Relaxed structures from a DFT study of SiH2(NHtBu)2 adsorbed on Mo(110), with half a layer of O in threefold hollows (2×1)

They can include metastable forms and reference structures, such as a clean host or a free molecule. Learned potentials proposed many of the starting structures, and made any amorphous part.

A slab (C8H22Mo104N2O13Si), relaxed in rev-vdW-DF2 with the first 52 atoms held:
150
Lattice="13.7223 0 0 -5.4167 13.278 0 0 0 32.0416" pbc="T T F"
Mo 2.167 0.511 5.007
Mo 9.028 0.511 5.007
Mo -0.361 1.532 5.007
Mo 6.5 1.532 5.007
Mo 3.972 2.553 5.007
Mo 10.833 2.553 5.007
Mo 1.445 3.575 5.007
Mo 8.306 3.575 5.007
Mo -1.083 4.596 5.007
Mo 5.778 4.596 5.007
Mo 3.25 5.617 5.007
Mo 10.111 5.617 5.007
Mo 0.722 6.639 5.007
Mo 7.584 6.639 5.007
Mo -1.805 7.66 5.007
Mo 5.056 7.66 5.007
Mo 2.528 8.682 5.007
Mo 9.389 8.682 5.007
Mo 0 9.704 5.007
Mo 6.861 9.704 5.007
Mo -2.528 10.725 5.007
Mo 4.334 10.725 5.007
Mo 1.805 11.746 5.007
Mo 8.666 11.746 5.007
Mo -0.722 12.768 5.007
Mo 6.139 12.768 5.007
Mo 0 0 7.232
Mo 6.861 0 7.232
Mo 4.334 1.021 7.232
Mo 11.195 1.021 7.232
Mo 1.805 2.043 7.232
Mo 8.666 2.043 7.232
Mo -0.722 3.064 7.232
Mo 6.139 3.064 7.232
Mo 3.611 4.085 7.232
Mo 10.473 4.085 7.232
Mo 1.083 5.107 7.232
Mo 7.944 5.107 7.232
Mo -1.445 6.128 7.232
Mo 5.417 6.128 7.232
Mo 2.889 7.149 7.232
Mo 9.75 7.149 7.232
Mo 0.361 8.172 7.232
Mo 7.222 8.172 7.232
Mo -2.167 9.193 7.232
Mo 4.694 9.193 7.232
Mo 2.167 10.214 7.232
Mo 9.028 10.214 7.232
Mo -0.362 11.236 7.232
Mo 6.5 11.236 7.232
Mo -2.889 12.257 7.232
Mo 3.972 12.257 7.232
Mo 2.189 0.512 9.443
Mo -0.338 1.533 9.442
Mo 10.858 2.557 9.442
Mo 8.332 3.579 9.443
Mo 5.807 4.6 9.443
Mo 3.279 5.622 9.438
Mo 0.752 6.64 9.437
Mo -1.774 7.658 9.435
Mo 9.416 8.688 9.439
Mo 6.888 9.711 9.441
Mo 4.359 10.73 9.443
Mo 1.829 11.75 9.446
Mo 9.04 0.511 9.496
Mo 6.508 1.53 9.498
Mo 3.984 2.557 9.489
Mo 1.456 3.576 9.491
Mo -1.07 4.594 9.496
Mo 10.124 5.619 9.494
Mo 7.598 6.643 9.494
Mo 5.07 7.663 9.494
Mo 2.543 8.684 9.496
Mo 0.016 9.704 9.5
Mo -2.506 10.716 9.505
Mo 8.695 11.747 9.508
Mo -0.702 12.764 9.461
Mo 6.154 12.769 9.501
Mo 8.815 2.074 11.65
Mo 6.289 3.103 11.649
Mo 3.76 4.124 11.64
Mo 1.226 5.131 11.646
Mo -1.304 6.149 11.642
Mo 9.897 7.174 11.643
Mo 7.372 8.201 11.646
Mo 4.844 9.22 11.649
Mo 0.144 0.025 11.655
Mo 6.844 0.022 11.701
Mo 11.336 1.049 11.652
Mo 4.323 1.054 11.692
Mo 1.778 2.072 11.688
Mo -0.753 3.071 11.708
Mo 10.446 4.094 11.707
Mo 7.923 5.122 11.708
Mo 5.398 6.146 11.705
Mo 2.868 7.153 11.702
Mo 0.338 8.166 11.693
Mo -2.195 9.204 11.693
Mo 2.309 10.24 11.651
Mo 9.013 10.225 11.707
Mo 6.48 11.243 11.709
Mo -0.199 11.277 11.683
Mo -2.777 12.318 11.701
Mo 3.953 12.267 11.704
O 8.486 0.45 12.844
O 5.956 1.486 12.841
O 3.411 2.527 12.833
O 0.895 3.521 12.839
O -1.624 4.539 12.839
O 9.573 5.562 12.839
O 7.047 6.588 12.84
O 4.515 7.607 12.838
O 1.986 8.606 12.829
O -0.562 9.576 12.849
O 5.601 12.71 12.844
O -3.086 10.617 12.886
O 8.117 11.675 12.858
H -2.091 13.226 13.266
H 2.171 11.187 14.274
H -0.701 10.802 14.401
H 0.179 0.632 14.503
N -0.46 11.772 14.649
Si -1.848 12.805 14.788
H 6.992 0.289 14.928
H 1.327 9.795 15.006
H -3.663 11.363 14.962
C 1.719 10.803 15.207
H 1.465 1.602 15.275
H 3.906 0.84 15.378
H 7.786 11.695 15.446
N -3.29 12.185 15.442
C 0.631 0.909 15.47
C 0.626 11.754 15.693
C 1.218 13.154 15.881
H 2.521 10.723 15.956
H -0.129 1.454 16.05
C -4.32 12.929 16.22
H 5.91 0.58 16.314
C 8.216 11.981 16.418
H 2.072 13.092 16.57
H -0.385 10.233 16.893
H 8.532 11.071 16.95
C 0.05 11.236 17.021
H 7.43 12.472 17.009
H -0.738 11.904 17.399
H 2.553 0.717 17.458
C 1.69 0.044 17.58
H 0.84 11.175 17.785
H -3.396 12.427 18.126
H 0.94 0.571 18.188

A slab (C8H22Mo104N2O13Si), relaxed in vdW-DF2 with the first 52 atoms held:
150
Lattice="14.0718 0 0 -5.5546 13.6161 0 0 0 32.8576" pbc="T T F"
Mo 2.222 0.524 5.134
Mo 9.258 0.524 5.134
Mo -0.371 1.571 5.134
Mo 6.666 1.571 5.134
Mo 4.073 2.618 5.134
Mo 11.109 2.618 5.134
Mo 1.482 3.666 5.134
Mo 8.517 3.666 5.134
Mo -1.111 4.713 5.134
Mo 5.925 4.713 5.134
Mo 3.333 5.76 5.134
Mo 10.369 5.76 5.134
Mo 0.74 6.808 5.134
Mo 7.777 6.808 5.134
Mo -1.851 7.855 5.134
Mo 5.184 7.855 5.134
Mo 2.593 8.903 5.134
Mo 9.628 8.903 5.134
Mo 0 9.951 5.134
Mo 7.036 9.951 5.134
Mo -2.593 10.998 5.134
Mo 4.444 10.998 5.134
Mo 1.851 12.045 5.134
Mo 8.887 12.045 5.134
Mo -0.74 13.093 5.134
Mo 6.295 13.093 5.134
Mo 0 0 7.417
Mo 7.036 0 7.417
Mo 4.444 1.047 7.417
Mo 11.48 1.047 7.417
Mo 1.851 2.095 7.417
Mo 8.887 2.095 7.417
Mo -0.74 3.142 7.417
Mo 6.295 3.142 7.417
Mo 3.703 4.189 7.417
Mo 10.739 4.189 7.417
Mo 1.111 5.237 7.417
Mo 8.147 5.237 7.417
Mo -1.482 6.284 7.417
Mo 5.555 6.284 7.417
Mo 2.962 7.331 7.417
Mo 9.998 7.331 7.417
Mo 0.371 8.38 7.417
Mo 7.406 8.38 7.417
Mo -2.222 9.427 7.417
Mo 4.814 9.427 7.417
Mo 2.222 10.474 7.417
Mo 9.258 10.474 7.417
Mo -0.371 11.522 7.417
Mo 6.666 11.522 7.417
Mo -2.962 12.569 7.417
Mo 4.073 12.569 7.417
Mo 2.245 0.522 9.686
Mo 9.268 0.522 9.741
Mo -0.347 1.572 9.684
Mo 6.672 1.567 9.74
Mo 4.082 2.615 9.736
Mo 11.134 2.623 9.684
Mo 1.489 3.664 9.737
Mo 8.543 3.669 9.685
Mo -1.101 4.707 9.74
Mo 5.953 4.717 9.685
Mo 3.361 5.763 9.684
Mo 10.378 5.759 9.738
Mo 0.77 6.81 9.682
Mo 7.787 6.808 9.738
Mo -1.819 7.851 9.675
Mo 5.195 7.856 9.739
Mo 2.603 8.902 9.742
Mo 9.654 8.906 9.679
Mo 0.013 9.947 9.739
Mo 7.061 9.958 9.681
Mo -2.58 10.987 9.745
Mo 4.469 11.003 9.685
Mo 8.914 12.043 9.75
Mo 1.879 12.05 9.681
Mo -0.726 13.088 9.696
Mo 6.306 13.092 9.744
Mo 0.161 0.039 11.946
Mo 6.454 3.197 11.95
Mo 3.859 4.245 11.946
Mo 1.263 5.28 11.95
Mo -1.331 6.324 11.943
Mo 10.154 7.367 11.937
Mo 7.561 8.425 11.945
Mo 4.974 9.469 11.948
Mo 2.37 10.516 11.947
Mo -0.203 11.565 11.94
Mo 6.99 0.009 12.004
Mo 4.409 1.081 11.98
Mo 11.626 1.091 11.951
Mo 1.8 2.117 11.996
Mo 9.043 2.136 11.951
Mo -0.797 3.143 12.015
Mo 10.687 4.191 12.012
Mo 8.096 5.244 12.015
Mo 5.507 6.295 12.013
Mo 2.911 7.334 12.014
Mo 0.319 8.374 12.006
Mo -2.278 9.431 11.995
Mo 9.215 10.476 12.005
Mo 6.618 11.524 12.013
Mo 4.025 12.571 12.013
Mo -2.84 12.662 12.023
O 8.689 0.47 13.143
O 6.095 1.526 13.132
O 3.498 2.582 13.129
O 0.912 3.622 13.137
O -1.674 4.667 13.135
O 9.806 5.712 13.136
O 7.216 6.766 13.137
O 4.62 7.813 13.137
O 2.028 8.854 13.135
O -0.583 9.869 13.137
O 8.313 11.982 13.149
O 5.736 13.049 13.142
O -3.179 10.879 13.176
H -2.351 13.362 13.85
H -0.867 11.097 14.912
H 1.923 11.444 14.925
H -0.037 0.455 15.013
N -0.726 12.027 15.305
Si -2.148 13.017 15.357
H -3.937 11.525 15.47
H 6.855 0.204 15.591
H 1.082 10.051 15.618
C 1.474 11.046 15.839
H 7.812 11.781 15.842
H 1.173 1.429 15.872
C 0.36 0.707 15.999
H 3.681 0.703 15.98
N -3.611 12.354 15.958
C 0.368 11.993 16.354
C 0.956 13.41 16.544
H -0.435 1.197 16.567
H 2.265 10.946 16.586
C -4.712 13.041 16.726
C 8.187 12.041 16.836
H 5.78 0.485 16.97
H 1.806 13.364 17.228
H 8.507 11.127 17.344
H 7.366 12.48 17.406
H -0.617 10.457 17.563
C -0.191 11.455 17.697
H 2.209 0.48 18.08
H -0.977 12.108 18.085
C -4.187 13.401 18.138
H 0.601 11.393 18.448
H 0.581 0.261 18.728
H -3.855 12.501 18.659

A slab (C8H22Mo104N2O13Si), relaxed in rev-vdW-DF2 with the first 52 atoms held:
150
Lattice="13.7223 0 0 -5.4167 13.278 0 0 0 32.0416" pbc="T T F"
Mo 2.167 0.511 5.007
Mo 9.028 0.511 5.007
Mo -0.361 1.532 5.007
Mo 6.5 1.532 5.007
Mo 3.972 2.553 5.007
Mo 10.833 2.553 5.007
Mo 1.445 3.575 5.007
Mo 8.306 3.575 5.007
Mo -1.083 4.596 5.007
Mo 5.778 4.596 5.007
Mo 3.25 5.617 5.007
Mo 10.111 5.617 5.007
Mo 0.722 6.639 5.007
Mo 7.584 6.639 5.007
Mo -1.805 7.66 5.007
Mo 5.056 7.66 5.007
Mo 2.528 8.682 5.007
Mo 9.389 8.682 5.007
Mo 0 9.704 5.007
Mo 6.861 9.704 5.007
Mo -2.528 10.725 5.007
Mo 4.334 10.725 5.007
Mo 1.805 11.746 5.007
Mo 8.666 11.746 5.007
Mo -0.722 12.768 5.007
Mo 6.139 12.768 5.007
Mo 0 0 7.232
Mo 6.861 0 7.232
Mo 4.334 1.021 7.232
Mo 11.195 1.021 7.232
Mo 1.805 2.043 7.232
Mo 8.666 2.043 7.232
Mo -0.722 3.064 7.232
Mo 6.139 3.064 7.232
Mo 3.611 4.085 7.232
Mo 10.473 4.085 7.232
Mo 1.083 5.107 7.232
Mo 7.944 5.107 7.232
Mo -1.445 6.128 7.232
Mo 5.417 6.128 7.232
Mo 2.889 7.149 7.232
Mo 9.75 7.149 7.232
Mo 0.361 8.172 7.232
Mo 7.222 8.172 7.232
Mo -2.167 9.193 7.232
Mo 4.694 9.193 7.232
Mo 2.167 10.214 7.232
Mo 9.028 10.214 7.232
Mo -0.362 11.236 7.232
Mo 6.5 11.236 7.232
Mo -2.889 12.257 7.232
Mo 3.972 12.257 7.232
Mo -0.336 1.538 9.438
Mo 10.86 2.556 9.444
Mo 8.335 3.577 9.441
Mo 5.803 4.602 9.436
Mo 3.274 5.628 9.432
Mo 0.751 6.64 9.442
Mo -1.769 7.654 9.422
Mo 9.417 8.68 9.439
Mo 6.887 9.706 9.442
Mo 4.36 10.732 9.447
Mo 1.83 11.754 9.441
Mo 2.199 0.503 9.467
Mo 9.044 0.511 9.499
Mo 6.513 1.536 9.491
Mo 3.985 2.558 9.488
Mo 1.459 3.573 9.491
Mo -1.069 4.595 9.499
Mo 10.125 5.613 9.495
Mo 7.594 6.64 9.496
Mo 5.07 7.667 9.496
Mo 2.539 8.688 9.498
Mo 0.012 9.705 9.486
Mo -2.516 10.734 9.526
Mo 8.687 11.741 9.496
Mo -0.712 12.766 9.463
Mo 6.157 12.771 9.498
Mo 0.15 0.023 11.617
Mo 6.29 3.094 11.642
Mo 3.754 4.126 11.632
Mo 1.237 5.142 11.639
Mo 9.935 7.157 11.638
Mo -0.213 11.268 11.64
Mo 6.838 0.009 11.702
Mo 4.309 1.046 11.703
Mo 11.336 1.045 11.654
Mo 1.78 2.075 11.695
Mo 8.808 2.073 11.651
Mo -0.753 3.072 11.709
Mo 10.448 4.101 11.706
Mo 7.923 5.121 11.701
Mo -1.301 6.146 11.657
Mo 5.397 6.145 11.698
Mo 2.873 7.164 11.703
Mo 0.359 8.182 11.697
Mo 7.353 8.197 11.659
Mo -2.137 9.171 11.656
Mo 4.854 9.221 11.657
Mo 2.311 10.249 11.654
Mo 9.027 10.249 11.682
Mo 6.495 11.243 11.717
Mo 3.949 12.265 11.71
Mo -2.743 12.4 11.828
H 8.837 8.52 12.747
O 8.488 0.454 12.838
O 5.96 1.479 12.835
O 3.435 2.527 12.832
O 0.895 3.532 12.833
O -1.618 4.547 12.845
O 7.01 6.56 12.846
O 4.515 7.606 12.843
O 1.999 8.633 12.838
O -0.544 9.621 12.837
O 5.601 12.706 12.843
O 9.552 5.533 12.853
O 8.111 11.691 12.884
O -3.069 10.518 12.998
H -4.303 12.764 14.315
N -3.306 12.587 14.505
H 4.334 0.965 14.638
H 2.058 2.067 14.588
H 10.397 7.593 14.631
Si -3.081 10.846 14.664
H 7.898 7.768 14.968
H -1.75 10.518 15.209
H 8.442 10.359 15.284
N 9.388 10.002 15.429
H 0.705 1.378 15.534
C 1.796 1.54 15.511
C 2.547 0.215 15.639
C 4.058 0.432 15.556
H -0.811 12.756 15.584
C -3.186 7.824 15.699
H -2.193 8.278 15.834
C 8.062 8.041 16.02
H 10.529 6.87 16.246
C 9.414 8.736 16.211
H 7.238 8.697 16.346
H 4.395 1.038 16.41
H 2.053 2.199 16.354
H 8.016 7.121 16.62
C -3.229 12.856 16.993
H -4.305 12.636 17.059
H -2.676 11.92 17.168
C 9.637 9.054 17.697
H 2.45 0.272 17.806
H -3.114 9.548 17.848
H 8.849 9.725 18.071
H 9.624 8.134 18.3

A slab (C8H22Mo104N2O13Si), relaxed in vdW-DF2 with the first 52 atoms held:
150
Lattice="14.0718 0 0 -5.5546 13.6161 0 0 0 32.8576" pbc="T T F"
Mo 2.222 0.524 5.134
Mo 9.258 0.524 5.134
Mo -0.371 1.571 5.134
Mo 6.666 1.571 5.134
Mo 4.073 2.618 5.134
Mo 11.109 2.618 5.134
Mo 1.482 3.666 5.134
Mo 8.517 3.666 5.134
Mo -1.111 4.713 5.134
Mo 5.925 4.713 5.134
Mo 3.333 5.76 5.134
Mo 10.369 5.76 5.134
Mo 0.74 6.808 5.134
Mo 7.777 6.808 5.134
Mo -1.851 7.855 5.134
Mo 5.184 7.855 5.134
Mo 2.593 8.903 5.134
Mo 9.628 8.903 5.134
Mo 0 9.951 5.134
Mo 7.036 9.951 5.134
Mo -2.593 10.998 5.134
Mo 4.444 10.998 5.134
Mo 1.851 12.045 5.134
Mo 8.887 12.045 5.134
Mo -0.74 13.093 5.134
Mo 6.295 13.093 5.134
Mo 0 0 7.417
Mo 7.036 0 7.417
Mo 4.444 1.047 7.417
Mo 11.48 1.047 7.417
Mo 1.851 2.095 7.417
Mo 8.887 2.095 7.417
Mo -0.74 3.142 7.417
Mo 6.295 3.142 7.417
Mo 3.703 4.189 7.417
Mo 10.739 4.189 7.417
Mo 1.111 5.237 7.417
Mo 8.147 5.237 7.417
Mo -1.482 6.284 7.417
Mo 5.555 6.284 7.417
Mo 2.962 7.331 7.417
Mo 9.998 7.331 7.417
Mo 0.371 8.38 7.417
Mo 7.406 8.38 7.417
Mo -2.222 9.427 7.417
Mo 4.814 9.427 7.417
Mo 2.222 10.474 7.417
Mo 9.258 10.474 7.417
Mo -0.371 11.522 7.417
Mo 6.666 11.522 7.417
Mo -2.962 12.569 7.417
Mo 4.073 12.569 7.417
Mo 2.252 0.52 9.698
Mo 9.271 0.52 9.741
Mo -0.345 1.576 9.679
Mo 6.676 1.573 9.735
Mo 4.084 2.621 9.732
Mo 11.135 2.621 9.685
Mo 1.491 3.662 9.735
Mo 8.547 3.669 9.684
Mo -1.102 4.71 9.744
Mo 5.948 4.717 9.68
Mo 3.357 5.768 9.675
Mo 10.381 5.756 9.742
Mo 0.767 6.807 9.687
Mo 7.783 6.807 9.742
Mo -1.816 7.853 9.665
Mo 5.196 7.858 9.74
Mo 2.599 8.905 9.741
Mo 9.656 8.902 9.687
Mo 0.01 9.949 9.73
Mo 7.062 9.951 9.684
Mo 4.471 11.002 9.688
Mo 8.903 12.038 9.745
Mo 1.877 12.052 9.683
Mo -0.719 13.094 9.689
Mo 6.31 13.091 9.74
Mo -2.583 11.002 9.767
Mo 0.151 0.038 11.923
Mo 9.034 2.141 11.948
Mo 6.456 3.181 11.944
Mo 3.846 4.237 11.939
Mo 1.28 5.277 11.939
Mo 10.203 7.359 11.942
Mo -0.214 11.567 11.937
Mo 6.989 0.002 12.004
Mo 4.395 1.06 12.001
Mo 11.632 1.086 11.951
Mo 1.796 2.111 11.998
Mo -0.798 3.144 12.015
Mo 10.686 4.197 12.013
Mo 8.1 5.245 12.007
Mo -1.345 6.323 11.959
Mo 5.507 6.289 12.003
Mo 2.918 7.335 12.009
Mo 0.338 8.381 12.005
Mo 7.538 8.425 11.96
Mo -2.217 9.421 11.97
Mo 4.987 9.461 11.955
Mo 2.378 10.521 11.953
Mo 9.235 10.5 12.005
Mo 6.635 11.524 12.02
Mo 4.024 12.568 12.014
Mo -2.784 12.681 12.023
O 8.696 0.476 13.134
O 6.095 1.519 13.135
O 3.505 2.58 13.131
O 0.908 3.618 13.132
O -1.666 4.679 13.143
O 7.175 6.737 13.14
O 4.615 7.805 13.141
H 9.035 8.73 13.062
O 2.038 8.861 13.134
O -0.562 9.88 13.139
O 5.732 13.037 13.138
O 9.781 5.681 13.153
O 8.313 12.011 13.177
O -3.174 10.85 13.361
H -4.435 13.039 14.845
H -3.092 7.81 14.961
H 2.061 1.982 15.101
Si -3.13 11.126 15.059
N -3.464 12.849 15.094
H 4.324 0.857 15.197
H 8.456 7.788 15.348
H -1.765 10.847 15.51
N 9.795 10.139 15.856
H 8.843 10.49 15.888
C 1.782 1.501 16.038
C -2.952 8.017 16.026
C 4.049 0.38 16.139
H 0.697 1.355 16.051
C 2.522 0.159 16.223
H -2.001 8.538 16.157
H -0.958 13.054 16.225
C 8.62 8.034 16.398
H 11.19 7.057 16.541
C 9.932 8.83 16.591
H 7.762 8.612 16.757
H 2.036 2.184 16.852
H 4.375 1.031 16.954
H 8.654 7.1 16.965
C -3.407 13.173 17.603
H -4.481 12.975 17.664
H -2.878 12.236 17.791
C 10.162 9.112 18.098
H -2.982 9.671 18.248
H 2.413 0.256 18.401
H 9.339 9.703 18.507
H 10.229 8.179 18.663
